Relaxed structures from a DFT study of interstitial C at the coincidence interface of Pnma NiSi(010) with Ta-terminated WC-type TaN(0001)

They can include metastable forms and reference structures, such as a clean host or a free molecule. Learned potentials proposed many of the starting structures, and made any amorphous part.

A periodic cell (CN57Ni72Si72Ta76), relaxed in r2SCAN with the first 58 atoms held:
278
Lattice="5.1101 5.5699 0 -15.3303 11.1397 0 -0.7997 1.3897 23.2833" pbc="T T T"
Ni -5.706 10.782 0.133
Si 3.203 4.311 0.188
Ni 1.537 6.147 0.25
Si -11.714 9.911 0.244
Ni -13.407 11.469 0.21
Si -9.02 13.521 0.212
Ni -1.057 0.913 0.331
Si 0.641 2.353 0.281
Si -1.726 4.547 0.31
Si -9.802 7.371 0.289
Si -7.123 8.72 0.261
Ni -8.191 11.133 0.304
Ni -10.764 12.067 0.304
Ni -5.947 6.6 0.428
Ni -0.877 6.773 0.406
Si -4.217 8.342 0.368
Si -1.801 9.191 0.352
Ni -3.2 11.145 0.428
Ni -3.438 6.082 0.469
Si 0.846 8.458 0.471
N -1.903 2.437 19.924
N 2.139 5.364 19.903
N 0.242 7.666 19.917
N -12.416 11.509 19.925
N -9.488 11.824 19.906
N -6.497 12.125 19.926
N -14.309 13.854 19.919
N -11.359 14.149 19.904
N -8.415 14.457 19.9
N -10.294 16.795 19.917
N -3.801 4.75 19.964
N -0.84 5.051 19.951
N -5.695 7.109 19.98
N -2.747 7.384 19.996
N -10.554 9.184 19.959
N -7.588 9.476 19.951
N -4.634 9.766 19.971
N -1.7 10.045 20.001
N -3.565 12.411 19.983
Ta 1.862 7.042 21.324
Ta -7.904 11.197 21.326
Ta -9.766 13.466 21.331
Ta -0.34 1.745 21.382
Ta 0.819 4.392 21.363
Ta -4.139 6.348 21.449
Ta -1.116 6.737 21.421
Ta -5.986 8.781 21.414
Ta -0.087 9.301 21.376
Ta -4.951 11.445 21.409
Ta -12.706 13.131 21.354
Ta -6.839 13.784 21.362
Ta -11.604 15.769 21.408
Ta -8.736 16.132 21.385
Ta -2.147 4.115 21.474
Ta -7.13 6.185 21.466
Ta -8.928 8.512 21.467
Ta -3.072 9.076 21.471
Ta -10.824 10.837 21.452
Ni -10.799 14.221 1.741
Si -9.954 16.371 1.748
Si -7.122 12.459 1.807
Si -12.503 12.714 1.825
Ni -0.779 3.148 1.943
Ni 1.777 3.718 1.892
Si 0.139 5.343 1.928
Si 2.616 7.22 1.947
Si -9.84 10.755 1.92
Ni -8.214 14.827 1.86
Ni -10.76 8.623 1.97
Ni -3.252 3.901 2.14
Si -4.98 5.384 2.1
Si -7.449 6.963 2.124
Ni -5.746 8.608 2.125
Si -2.358 7.16 2.154
Ni -0.655 8.703 2.221
Ni -8.215 9.21 2.2
Si -4.839 10.793 2.184
Ni -3.184 9.307 2.256
Ni -0.765 0.942 3.445
Si 3.486 4.318 3.442
Si 0.924 2.438 3.536
Ni -13.49 11.401 3.503
Ni -10.899 12.103 3.49
Si -9.211 13.6 3.494
Ni 1.791 5.87 3.607
Si -11.777 9.908 3.567
Ni -8.336 11.417 3.628
Si -1.6 4.417 3.695
Ni -0.738 6.575 3.747
Si -9.278 7.986 3.731
Ni -3.317 5.888 3.804
Si 0.95 8.085 3.775
Si -6.676 9.857 3.803
Ni -5.835 12.066 3.766
Ni -5.863 6.541 3.879
Si -4.203 8.063 3.858
Si -1.591 9.936 3.868
Ni -3.299 11.39 3.858
Si -12.527 12.693 5.146
Ni -10.859 14.211 5.143
Si -10.01 16.39 5.122
Ni -0.62 3.084 5.234
Ni 1.925 3.735 5.19
Si 2.814 7.144 5.226
Si -10.002 10.834 5.222
Ni -8.311 14.886 5.197
Si 0.267 5.273 5.327
Ni -10.884 8.644 5.325
Si -7.462 12.715 5.299
Ni -3.173 3.772 5.408
Si -2.318 7.149 5.45
Ni -8.331 9.296 5.362
Si -4.882 5.264 5.507
Si -7.459 7.114 5.514
Ni -0.627 8.657 5.488
Ni -3.209 9.301 5.527
Si -4.915 10.795 5.477
Ni -5.771 8.626 5.559
Ni -0.704 0.97 6.803
Ni -13.508 11.43 6.795
Si 0.938 2.515 6.905
Ni 1.905 5.872 6.916
Ni -8.458 11.437 6.919
Ni -10.97 12.119 6.881
Si -9.3 13.656 6.876
Si -11.819 15.429 6.857
Si -1.492 4.386 6.967
Ni -0.636 6.557 7.035
Si -9.35 8.013 7.026
Si -11.818 9.92 6.953
Ni -3.233 5.84 7.099
Si 1.047 8.065 7.101
Ni -3.318 11.372 7.148
Ni -5.92 12.102 7.07
Ni -5.846 6.513 7.196
Si -4.15 8.035 7.233
Si -6.822 9.898 7.154
Si -1.601 9.874 7.221
Si -10.043 16.411 8.397
Si -12.59 12.677 8.487
Ni -8.324 14.936 8.534
Ni -0.518 3.26 8.631
Ni 1.965 3.717 8.553
Si 2.995 7.081 8.584
Si -9.98 10.914 8.582
Si -7.61 12.741 8.598
Ni -10.87 14.205 8.567
Ni -3.022 3.76 8.686
Si 0.479 5.417 8.73
Si -2.206 7.035 8.726
Ni -10.985 8.669 8.74
Ni -8.439 9.198 8.668
Si -4.956 10.885 8.749
Si -4.811 5.23 8.812
Si -7.521 7.098 8.829
Ni -5.837 8.633 8.802
Ni -0.503 8.595 8.804
Ni -3.212 9.291 8.897
Ni -13.731 11.448 10.074
Ni -11.03 12.241 10.243
Ni -3.21 5.655 10.422
Ni 2.275 5.651 10.394
Ni -5.869 6.542 10.432
Si 0.791 2.637 10.458
Si -1.124 4.717 10.52
Si -9.742 7.674 10.491
Si -12.055 9.827 10.521
Ni -6.468 11.982 10.505
Si -9.548 14.646 10.455
Si -12.126 14.663 10.473
Ni -1.763 2.478 10.635
Si 4.484 6.026 10.579
Ni 0.11 6.694 10.587
Si -4.236 7.959 10.59
Si -7.305 9.701 10.604
Si -1.459 9.997 10.619
Ni -3.205 11.5 10.569
Si -8.764 12.171 10.623
Si 1.147 8.782 10.659
Ni -9.683 9.947 10.667
Ni -2.035 7.855 10.777
Ni -5.051 9.981 10.757
C -12.38 11.531 11.436
Ta 0.716 4.417 12.641
Ta 1.794 6.995 12.698
Ta -13.763 10.513 12.714
Ta -12.73 13.192 12.653
Ta -9.741 13.476 12.737
Ta -6.705 13.77 12.675
Ta -11.646 15.84 12.732
Ta -0.361 1.774 12.793
Ta -2.312 4.083 12.763
Ta -7.027 6.113 12.787
Ta -4.104 6.426 12.774
Ta -1.198 6.634 12.78
Ta -8.814 8.502 12.77
Ta -5.962 8.749 12.77
Ta -3.071 9.157 12.754
Ta -0.126 9.325 12.778
Ta -10.809 10.874 12.761
Ta -7.832 11.153 12.783
Ta -4.899 11.477 12.773
N -1.951 2.414 14.195
N 1.016 2.731 14.182
N -3.86 4.762 14.235
N -0.884 5.036 14.204
N 2.089 5.359 14.158
N -8.635 6.828 14.238
N -5.688 7.106 14.245
N -2.769 7.415 14.215
N 0.186 7.666 14.198
N -10.507 9.181 14.184
N -7.535 9.469 14.238
N -4.641 9.771 14.223
N -1.695 10.048 14.245
N -12.424 11.507 14.196
N -9.438 11.814 14.217
N -6.474 12.114 14.215
N -11.355 14.154 14.169
N -8.363 14.445 14.173
N -10.267 16.794 14.189
Ta -0.33 1.741 15.619
Ta -2.224 4.074 15.637
Ta 0.744 4.374 15.593
Ta -1.15 6.712 15.641
Ta 1.813 7.011 15.608
Ta -8.922 8.493 15.646
Ta -10.811 10.834 15.627
Ta -7.845 11.134 15.639
Ta -12.703 13.18 15.596
Ta -9.737 13.473 15.61
Ta -6.769 13.773 15.607
Ta -11.627 15.812 15.604
Ta -8.665 16.109 15.61
Ta -7.053 6.14 15.671
Ta -4.101 6.425 15.66
Ta -5.971 8.781 15.66
Ta -3.027 9.067 15.658
Ta -0.073 9.35 15.65
Ta -4.891 11.425 15.652
N 2.094 5.352 17.043
N -14.308 13.864 17.047
N -11.352 14.154 17.043
N -8.388 14.452 17.048
N -1.939 2.425 17.061
N -3.827 4.761 17.095
N -0.866 5.055 17.073
N -5.703 7.112 17.111
N -2.753 7.404 17.103
N 0.206 7.695 17.076
N -10.54 9.177 17.07
N -7.58 9.467 17.089
N -4.623 9.757 17.102
N -1.675 10.042 17.11
N -12.426 11.516 17.051
N -9.466 11.812 17.061
N -6.501 12.114 17.072
N -3.546 12.402 17.103
N -10.275 16.789 17.052
Ta -0.327 1.745 18.496
Ta -2.207 4.083 18.532
Ta 0.753 4.379 18.496
Ta -1.137 6.715 18.53
Ta 1.83 7.016 18.488
Ta -8.934 8.495 18.541
Ta -5.977 8.778 18.544
Ta -0.061 9.353 18.532
Ta -10.821 10.833 18.517
Ta -7.859 11.131 18.503
Ta -4.899 11.424 18.536
Ta -12.703 13.177 18.485
Ta -9.747 13.475 18.48
Ta -6.783 13.775 18.504
Ta -11.626 15.815 18.491
Ta -8.667 16.111 18.496
Ta -7.055 6.138 18.562
Ta -4.095 6.423 18.555
Ta -3.019 9.064 18.561

A periodic cell (CN57Ni72Si72Ta76), relaxed in r2SCAN with the first 58 atoms held:
278
Lattice="5.1101 5.5699 0 -15.3303 11.1397 0 -0.7997 1.3897 23.2833" pbc="T T T"
Ni -5.706 10.782 0.133
Si 3.203 4.311 0.188
Ni 1.537 6.147 0.25
Si -11.714 9.911 0.244
Ni -13.407 11.469 0.21
Si -9.02 13.521 0.212
Ni -1.057 0.913 0.331
Si 0.641 2.353 0.281
Si -1.726 4.547 0.31
Si -9.802 7.371 0.289
Si -7.123 8.72 0.261
Ni -8.191 11.133 0.304
Ni -10.764 12.067 0.304
Ni -5.947 6.6 0.428
Ni -0.877 6.773 0.406
Si -4.217 8.342 0.368
Si -1.801 9.191 0.352
Ni -3.2 11.145 0.428
Ni -3.438 6.082 0.469
Si 0.846 8.458 0.471
N -1.903 2.437 19.924
N 2.139 5.364 19.903
N 0.242 7.666 19.917
N -12.416 11.509 19.925
N -9.488 11.824 19.906
N -6.497 12.125 19.926
N -14.309 13.854 19.919
N -11.359 14.149 19.904
N -8.415 14.457 19.9
N -10.294 16.795 19.917
N -3.801 4.75 19.964
N -0.84 5.051 19.951
N -5.695 7.109 19.98
N -2.747 7.384 19.996
N -10.554 9.184 19.959
N -7.588 9.476 19.951
N -4.634 9.766 19.971
N -1.7 10.045 20.001
N -3.565 12.411 19.983
Ta 1.862 7.042 21.324
Ta -7.904 11.197 21.326
Ta -9.766 13.466 21.331
Ta -0.34 1.745 21.382
Ta 0.819 4.392 21.363
Ta -4.139 6.348 21.449
Ta -1.116 6.737 21.421
Ta -5.986 8.781 21.414
Ta -0.087 9.301 21.376
Ta -4.951 11.445 21.409
Ta -12.706 13.131 21.354
Ta -6.839 13.784 21.362
Ta -11.604 15.769 21.408
Ta -8.736 16.132 21.385
Ta -2.147 4.115 21.474
Ta -7.13 6.185 21.466
Ta -8.928 8.512 21.467
Ta -3.072 9.076 21.471
Ta -10.824 10.837 21.452
Ni -10.798 14.217 1.741
Si -9.957 16.366 1.741
Si -7.13 12.457 1.81
Si -12.504 12.712 1.823
Ni -0.782 3.143 1.941
Ni 1.775 3.714 1.891
Si 0.136 5.338 1.928
Si 2.615 7.215 1.948
Si -9.841 10.747 1.914
Ni -8.214 14.823 1.858
Ni -10.763 8.617 1.969
Ni -3.257 3.893 2.145
Si -4.985 5.378 2.1
Si -7.457 6.957 2.125
Ni -5.752 8.603 2.126
Si -2.36 7.153 2.157
Ni -0.66 8.697 2.224
Ni -8.222 9.2 2.198
Si -4.845 10.787 2.185
Ni -3.19 9.301 2.26
Ni -0.763 0.935 3.441
Si 3.489 4.31 3.44
Si 0.929 2.426 3.532
Ni -13.493 11.388 3.493
Ni -10.899 12.093 3.481
Si -9.208 13.589 3.49
Ni 1.793 5.856 3.604
Si -11.781 9.897 3.566
Ni -8.342 11.406 3.626
Si -1.605 4.404 3.696
Si -9.285 7.979 3.733
Ni -3.325 5.879 3.804
Ni -0.745 6.563 3.752
Si 0.941 8.071 3.777
Si -6.687 9.847 3.806
Ni -5.843 12.059 3.764
Ni -5.874 6.532 3.878
Si -4.22 8.054 3.858
Si -1.601 9.928 3.874
Ni -3.31 11.385 3.865
Si -12.522 12.666 5.138
Ni -10.857 14.197 5.133
Si -10.007 16.382 5.122
Ni -0.615 3.061 5.23
Ni 1.938 3.711 5.189
Si 2.82 7.13 5.217
Si -10.007 10.823 5.22
Ni -8.315 14.871 5.198
Si 0.267 5.238 5.307
Ni -10.893 8.629 5.321
Si -7.473 12.696 5.305
Ni -3.184 3.754 5.401
Si -2.338 7.141 5.449
Ni -8.344 9.287 5.377
Si -4.893 5.258 5.51
Si -7.472 7.11 5.521
Ni -0.642 8.647 5.497
Ni -3.233 9.296 5.525
Si -4.939 10.794 5.486
Ni -5.788 8.621 5.569
Ni -0.703 0.944 6.816
Ni -13.504 11.402 6.803
Si 0.983 2.447 6.871
Ni 1.919 5.822 6.875
Si -11.82 9.899 6.947
Ni -8.482 11.433 6.939
Ni -10.98 12.1 6.869
Si -9.317 13.649 6.871
Si -11.78 15.401 6.865
Si -1.505 4.342 6.959
Ni -0.646 6.531 7.001
Si -9.383 8.018 7.048
Ni -3.243 5.816 7.098
Si 1.042 8.025 7.083
Ni -3.344 11.379 7.15
Ni -5.951 12.099 7.088
Ni -5.862 6.505 7.216
Si -4.157 8.008 7.228
Si -6.84 9.895 7.163
Si -1.638 9.889 7.192
Si -10.025 16.433 8.448
Ni -0.513 3.082 8.548
Ni 2.01 3.629 8.534
Si 0.446 5.193 8.543
Si -12.543 12.586 8.548
Ni -8.339 14.944 8.532
Si 2.94 6.995 8.585
Si -10.044 10.916 8.603
Si -7.654 12.741 8.623
Ni -10.843 14.177 8.59
Ni -3.036 3.72 8.664
Si -2.18 6.973 8.727
Ni -0.548 8.624 8.723
Ni -8.467 9.224 8.677
Si -4.823 5.213 8.834
Si -7.548 7.123 8.826
Ni -5.843 8.629 8.814
Ni -11.036 8.667 8.764
Si -4.972 10.899 8.759
Ni -3.24 9.286 8.882
Ni -0.155 6.46 10.194
Ni -13.673 11.475 10.19
Si 0.835 2.579 10.448
Si -1.138 4.542 10.417
Ni -3.2 5.63 10.443
Ni 2.201 5.566 10.373
Ni -5.874 6.535 10.436
Ni -11.112 12.148 10.362
Si -9.849 7.733 10.52
Si -12.058 9.944 10.521
Ni -6.504 11.964 10.519
Si -12.09 14.556 10.492
Si -9.501 14.72 10.491
Ni -1.737 2.385 10.619
Si 4.44 5.932 10.579
Si -4.238 7.961 10.576
Si -7.311 9.709 10.607
Si -1.664 10.081 10.565
Ni -3.272 11.634 10.618
Si -8.815 12.193 10.645
Si -3.759 3.335 10.696
Ni -2.017 7.907 10.745
Ni -9.71 9.984 10.691
Ni -5.037 9.989 10.76
C 0.006 7.855 11.384
Ta 0.717 4.382 12.649
Ta -12.732 13.158 12.632
Ta 1.783 7.01 12.669
Ta -13.788 10.508 12.695
Ta -9.751 13.47 12.735
Ta -6.718 13.799 12.672
Ta -11.661 15.811 12.731
Ta -0.343 1.732 12.768
Ta -2.24 4.094 12.771
Ta -7.026 6.128 12.797
Ta -4.078 6.447 12.769
Ta -1.149 6.714 12.793
Ta -8.815 8.502 12.766
Ta -5.96 8.754 12.77
Ta -3.085 9.168 12.77
Ta -0.133 9.394 12.829
Ta -10.803 10.901 12.771
Ta -7.838 11.157 12.785
Ta -4.914 11.487 12.78
N 2.085 5.357 14.148
N -1.944 2.409 14.179
N 1.02 2.727 14.162
N -3.828 4.778 14.239
N -0.859 5.053 14.211
N -8.637 6.835 14.241
N -2.754 7.429 14.229
N 0.193 7.707 14.228
N -10.51 9.183 14.182
N -7.538 9.474 14.236
N -4.643 9.783 14.228
N -12.426 11.503 14.165
N -9.44 11.814 14.217
N -6.483 12.129 14.21
N -11.365 14.143 14.16
N -8.363 14.45 14.169
N -10.273 16.782 14.182
N -5.683 7.119 14.252
N -1.683 10.062 14.267
Ta -0.33 1.738 15.611
Ta -2.215 4.082 15.634
Ta 0.744 4.378 15.588
Ta 1.819 7.016 15.604
Ta -8.923 8.498 15.645
Ta -10.812 10.836 15.623
Ta -7.845 11.139 15.639
Ta -12.703 13.174 15.585
Ta -9.738 13.476 15.608
Ta -6.77 13.778 15.606
Ta -11.629 15.81 15.599
Ta -8.664 16.109 15.6
Ta -7.049 6.15 15.679
Ta -4.093 6.436 15.663
Ta -1.143 6.724 15.652
Ta -5.969 8.788 15.662
Ta -3.022 9.077 15.665
Ta -0.065 9.368 15.67
Ta -4.891 11.432 15.655
N 2.096 5.354 17.039
N -12.427 11.517 17.046
N -14.307 13.863 17.039
N -11.355 14.153 17.036
N -8.389 14.455 17.044
N -10.275 16.788 17.045
N -1.936 2.427 17.057
N -3.818 4.769 17.101
N -0.86 5.06 17.075
N -5.7 7.12 17.113
N -2.749 7.411 17.108
N 0.214 7.699 17.081
N -10.542 9.18 17.068
N -7.58 9.471 17.088
N -4.622 9.762 17.104
N -1.673 10.05 17.118
N -9.467 11.814 17.059
N -6.502 12.118 17.072
N -3.546 12.408 17.105
Ta -0.325 1.745 18.492
Ta -2.204 4.085 18.532
Ta 0.755 4.379 18.494
Ta -1.134 6.717 18.533
Ta 1.833 7.016 18.488
Ta -8.934 8.498 18.542
Ta -5.976 8.781 18.545
Ta -0.057 9.356 18.537
Ta -10.822 10.835 18.516
Ta -7.86 11.133 18.503
Ta -4.9 11.427 18.537
Ta -12.703 13.177 18.482
Ta -9.748 13.476 18.479
Ta -6.784 13.777 18.504
Ta -11.625 15.815 18.489
Ta -8.668 16.111 18.493
Ta -7.054 6.142 18.565
Ta -4.092 6.426 18.557
Ta -3.018 9.067 18.565

A periodic cell (CN57Ni72Si72Ta76), relaxed in r2SCAN with the first 58 atoms held:
278
Lattice="5.1101 5.5699 0 -15.3303 11.1397 0 -0.7997 1.3897 23.2833" pbc="T T T"
Ni -5.706 10.782 0.133
Si 3.203 4.311 0.188
Ni 1.537 6.147 0.25
Si -11.714 9.911 0.244
Ni -13.407 11.469 0.21
Si -9.02 13.521 0.212
Ni -1.057 0.913 0.331
Si 0.641 2.353 0.281
Si -1.726 4.547 0.31
Si -9.802 7.371 0.289
Si -7.123 8.72 0.261
Ni -8.191 11.133 0.304
Ni -10.764 12.067 0.304
Ni -5.947 6.6 0.428
Ni -0.877 6.773 0.406
Si -4.217 8.342 0.368
Si -1.801 9.191 0.352
Ni -3.2 11.145 0.428
Ni -3.438 6.082 0.469
Si 0.846 8.458 0.471
N -1.903 2.437 19.924
N 2.139 5.364 19.903
N 0.242 7.666 19.917
N -12.416 11.509 19.925
N -9.488 11.824 19.906
N -6.497 12.125 19.926
N -14.309 13.854 19.919
N -11.359 14.149 19.904
N -8.415 14.457 19.9
N -10.294 16.795 19.917
N -3.801 4.75 19.964
N -0.84 5.051 19.951
N -5.695 7.109 19.98
N -2.747 7.384 19.996
N -10.554 9.184 19.959
N -7.588 9.476 19.951
N -4.634 9.766 19.971
N -1.7 10.045 20.001
N -3.565 12.411 19.983
Ta 1.862 7.042 21.324
Ta -7.904 11.197 21.326
Ta -9.766 13.466 21.331
Ta -0.34 1.745 21.382
Ta 0.819 4.392 21.363
Ta -4.139 6.348 21.449
Ta -1.116 6.737 21.421
Ta -5.986 8.781 21.414
Ta -0.087 9.301 21.376
Ta -4.951 11.445 21.409
Ta -12.706 13.131 21.354
Ta -6.839 13.784 21.362
Ta -11.604 15.769 21.408
Ta -8.736 16.132 21.385
Ta -2.147 4.115 21.474
Ta -7.13 6.185 21.466
Ta -8.928 8.512 21.467
Ta -3.072 9.076 21.471
Ta -10.824 10.837 21.452
Ni -10.802 14.216 1.74
Si -9.96 16.365 1.744
Si -7.15 12.462 1.816
Si -12.507 12.708 1.826
Ni -0.788 3.139 1.941
Ni 1.772 3.711 1.895
Si 0.131 5.335 1.926
Si 2.613 7.209 1.949
Si -9.851 10.747 1.916
Ni -8.22 14.82 1.861
Ni -10.776 8.616 1.969
Ni -3.265 3.889 2.148
Si -4.993 5.374 2.098
Si -7.468 6.954 2.122
Ni -5.766 8.6 2.128
Si -2.371 7.152 2.157
Ni -0.67 8.693 2.223
Ni -8.238 9.195 2.191
Si -4.862 10.785 2.187
Ni -3.205 9.299 2.252
Ni -0.771 0.928 3.447
Si 3.487 4.304 3.441
Si 0.919 2.418 3.529
Ni -13.5 11.383 3.498
Ni -10.91 12.09 3.487
Si -9.224 13.593 3.499
Ni 1.782 5.848 3.6
Si -11.794 9.89 3.573
Ni -8.362 11.406 3.632
Si -1.619 4.398 3.695
Ni -0.761 6.557 3.749
Si -9.305 7.98 3.732
Ni -3.341 5.874 3.802
Si 0.928 8.057 3.768
Si -6.711 9.846 3.803
Ni -5.865 12.059 3.764
Ni -5.893 6.529 3.875
Si -4.236 8.052 3.853
Si -1.625 9.925 3.864
Ni -3.333 11.382 3.857
Si -12.536 12.661 5.148
Ni -10.873 14.192 5.146
Si -10.014 16.374 5.126
Ni -0.631 3.053 5.228
Ni 1.924 3.709 5.178
Si 2.805 7.121 5.214
Si -10.032 10.821 5.229
Ni -8.33 14.865 5.218
Si 0.243 5.226 5.301
Ni -10.914 8.624 5.329
Si -7.491 12.687 5.317
Ni -3.211 3.745 5.394
Si -2.37 7.142 5.441
Ni -8.369 9.285 5.38
Si -4.922 5.24 5.491
Si -7.507 7.111 5.506
Ni -0.669 8.633 5.48
Ni -3.256 9.292 5.523
Si -4.964 10.79 5.482
Ni -5.813 8.619 5.557
Ni -0.704 0.952 6.803
Ni -13.515 11.407 6.82
Si 0.974 2.466 6.88
Si -1.551 4.347 6.937
Ni 1.891 5.809 6.865
Ni -8.507 11.418 6.949
Ni -11.005 12.09 6.89
Si -9.342 13.637 6.888
Si -11.814 15.394 6.876
Ni -0.695 6.512 6.985
Si -11.836 9.884 6.969
Ni -3.287 5.822 7.079
Si -9.405 8.005 7.051
Si 0.998 7.99 7.051
Ni -3.366 11.368 7.142
Ni -5.972 12.087 7.093
Ni -5.901 6.51 7.158
Si -4.188 8.014 7.236
Si -6.867 9.882 7.165
Si -1.669 9.858 7.194
Si -10.044 16.415 8.43
Ni -0.56 3.124 8.543
Si 2.946 6.971 8.544
Ni -8.36 14.93 8.541
Ni -3.149 3.714 8.642
Ni 1.951 3.664 8.57
Si 0.453 5.303 8.602
Si -10.066 10.889 8.618
Si -12.579 12.612 8.564
Si -7.679 12.726 8.629
Ni -10.877 14.178 8.601
Si -4.94 5.197 8.745
Ni -8.492 9.192 8.691
Si -4.986 10.87 8.748
Si -2.234 6.962 8.759
Si -7.56 7.087 8.829
Ni -11.055 8.632 8.797
Ni -5.877 8.621 8.808
Ni -0.565 8.556 8.756
Ni -3.255 9.276 8.896
Si -1.528 4.526 10.049
Ni -13.699 11.448 10.173
Si 0.801 2.498 10.412
Ni -3.459 5.636 10.385
Ni 2.189 5.59 10.387
Ni -5.915 6.522 10.429
Ni -0.126 6.539 10.362
Ni -11.129 12.135 10.364
Si -9.781 7.665 10.506
Si -12.075 9.935 10.528
Ni -6.512 11.977 10.511
Si -12.14 14.573 10.504
Si -9.546 14.713 10.498
Ni -1.835 2.324 10.577
Si 4.434 5.929 10.579
Si -4.292 7.96 10.598
Si 1.033 8.529 10.601
Si -7.339 9.705 10.611
Si -1.506 9.983 10.611
Ni -3.235 11.504 10.589
Si -8.838 12.161 10.646
Ni -9.739 9.933 10.705
Ni -2.102 7.855 10.794
Ni -5.081 9.988 10.758
C -0.731 5.144 11.54
Ta -12.715 13.148 12.635
Ta -2.222 4.108 12.688
Ta 0.795 4.392 12.715
Ta 1.83 7.013 12.703
Ta -13.778 10.505 12.698
Ta -9.734 13.46 12.739
Ta -6.7 13.796 12.668
Ta -11.621 15.81 12.737
Ta -0.326 1.742 12.76
Ta -7.023 6.126 12.79
Ta -4.079 6.454 12.784
Ta -1.148 6.72 12.839
Ta -8.817 8.508 12.778
Ta -5.965 8.757 12.775
Ta -3.064 9.18 12.755
Ta -0.071 9.389 12.754
Ta -10.796 10.899 12.775
Ta -7.829 11.161 12.785
Ta -4.9 11.482 12.775
N -1.925 2.427 14.173
N 1.037 2.717 14.184
N -3.809 4.783 14.221
N -0.853 5.058 14.224
N 2.118 5.365 14.187
N -8.63 6.835 14.24
N -5.678 7.119 14.25
N -2.756 7.436 14.236
N 0.232 7.708 14.22
N -10.501 9.181 14.186
N -7.534 9.475 14.241
N -4.635 9.782 14.225
N -1.677 10.064 14.241
N -12.414 11.5 14.171
N -9.431 11.811 14.221
N -6.473 12.127 14.208
N -11.349 14.138 14.161
N -8.351 14.448 14.169
N -10.258 16.781 14.189
Ta -0.316 1.742 15.611
Ta -2.203 4.086 15.625
Ta 0.759 4.379 15.61
Ta 1.834 7.022 15.609
Ta -8.915 8.495 15.648
Ta -0.049 9.366 15.645
Ta -10.804 10.834 15.626
Ta -7.837 11.137 15.641
Ta -12.693 13.172 15.59
Ta -9.727 13.473 15.611
Ta -6.763 13.775 15.607
Ta -11.617 15.81 15.607
Ta -8.655 16.108 15.603
Ta -7.041 6.148 15.672
Ta -4.084 6.437 15.66
Ta -1.13 6.73 15.657
Ta -5.962 8.787 15.662
Ta -3.012 9.079 15.66
Ta -4.884 11.43 15.653
N 2.108 5.357 17.048
N -12.42 11.515 17.049
N -14.298 13.86 17.048
N -11.347 14.151 17.04
N -8.382 14.454 17.046
N -10.266 16.79 17.049
N -1.926 2.431 17.059
N -3.813 4.769 17.093
N -0.856 5.062 17.077
N -5.694 7.119 17.112
N -2.743 7.413 17.109
N 0.223 7.706 17.081
N -10.536 9.178 17.071
N -7.575 9.47 17.09
N -4.616 9.762 17.103
N -1.664 10.05 17.11
N -9.461 11.812 17.062
N -6.496 12.117 17.073
N -3.54 12.406 17.104
Ta -0.322 1.746 18.494
Ta -2.201 4.086 18.529
Ta 0.759 4.38 18.498
Ta -1.131 6.72 18.533
Ta 1.837 7.019 18.489
Ta -8.931 8.497 18.542
Ta -5.973 8.781 18.545
Ta -0.054 9.358 18.53
Ta -10.819 10.833 18.517
Ta -7.857 11.132 18.504
Ta -4.896 11.426 18.536
Ta -12.699 13.176 18.484
Ta -9.744 13.476 18.481
Ta -6.781 13.776 18.505
Ta -11.621 15.815 18.492
Ta -8.664 16.111 18.494
Ta -7.05 6.141 18.562
Ta -4.089 6.426 18.555
Ta -3.014 9.068 18.562
